Relaxed crystal structures

Cu3Ta2O8 (P-1), relaxed in r2SCAN:
{"group": "P-1", "cell": {"a": 5.196, "b": 5.441, "c": 6.022, "alpha": 73.93, "beta": 82.86, "gamma": 66.48}, "sites": [["Cu", "1a", 0, 0, 0], ["Cu", "2i", 0.4609, 0.0727, 0.2393], ["Ta", "2i", 0.2238, 0.533, 0.6521], ["O", "2i", 0.2391, 0.2023, 0.8997], ["O", "2i", 0.2635, 0.7433, 0.8325], ["O", "2i", 0.3649, 0.7375, 0.3712], ["O", "2i", 0.1707, 0.3157, 0.4018]]}

Ta2Te2O11 (C2/c), relaxed in r2SCAN:
{"group": "C2/c", "cell": {"a": 27.24, "b": 4.906, "c": 5.339, "beta": 98.56}, "sites": [["Te", "8f", 0.0664, 0.2483, 0.2768], ["Ta", "8f", 0.1988, 0.2468, 0.291], ["O", "4e", 0, 0.389, 0.25], ["O", "8f", 0.0481, 0.0653, 0.9573], ["O", "8f", 0.0851, 0.4376, 0.5941], ["O", "8f", 0.1331, 0.12, 0.3059], ["O", "8f", 0.1864, 0.4307, 0.9873], ["O", "8f", 0.2715, 0.4212, 0.3574]]}

Ta2Te2O11 (C2/c), relaxed in HSE06:
{"group": "C2/c", "cell": {"a": 27.222, "b": 4.919, "c": 5.332, "beta": 98.14}, "sites": [["Te", "8f", 0.0664, 0.2484, 0.2775], ["Ta", "8f", 0.199, 0.2479, 0.2933], ["O", "4e", 0, 0.3815, 0.25], ["O", "8f", 0.0491, 0.0605, 0.963], ["O", "8f", 0.0841, 0.4419, 0.5902], ["O", "8f", 0.1331, 0.1266, 0.3069], ["O", "8f", 0.187, 0.4319, 0.9911], ["O", "8f", 0.2717, 0.4221, 0.3582]]}

Ta2Te3O14 (P21/c), relaxed in r2SCAN:
{"group": "P2_1/c", "cell": {"a": 17.06, "b": 4.913, "c": 5.31, "beta": 91.24}, "sites": [["Te", "2a", 0, 0, 0], ["Te", "4e", 0.2099, 0.9982, 0.062], ["Ta", "4e", 0.419, 0.9966, 0.164], ["O", "4e", 0.0282, 0.8164, 0.6941], ["O", "4e", 0.1051, 0.1377, 0.0303], ["O", "4e", 0.1809, 0.8157, 0.3665], ["O", "4e", 0.2396, 0.187, 0.7601], ["O", "4e", 0.3153, 0.87, 0.0916], ["O", "4e", 0.3995, 0.1798, 0.459], ["O", "4e", 0.534, 0.1707, 0.1619]]}

Ta2Te2O11 (Pnma), relaxed in r2SCAN:
{"group": "Pnma", "cell": {"a": 5.339, "b": 27.02, "c": 4.924}, "sites": [["Te", "8d", 0.9141, 0.1832, 0.9984], ["Ta", "8d", 0.8291, 0.0509, 0.9973], ["O", "4c", 0.9368, 0.25, 0.1323], ["O", "8d", 0.6106, 0.2004, 0.8129], ["O", "8d", 0.2163, 0.165, 0.1887], ["O", "8d", 0.894, 0.1164, 0.8733], ["O", "8d", 0.5354, 0.0632, 0.1811], ["O", "8d", 0.8413, 0.9785, 0.1714]]}

Ta2Te2O11 (Imm2), relaxed in r2SCAN:
{"group": "Imm2", "cell": {"a": 7.081, "b": 8.3, "c": 9.453}, "sites": [["Te", "4c", 0.2501, 0, 0.125], ["Ta", "4d", 0, 0.2963, 0.9034], ["O", "2a", 0, 0, 0.2042], ["O", "2b", 0, 0.5, 0.546], ["O", "2b", 0, 0.5, 0.9932], ["O", "8e", 0.188, 0.164, -0.0074], ["O", "8e", 0.312, 0.1622, 0.2611]]}
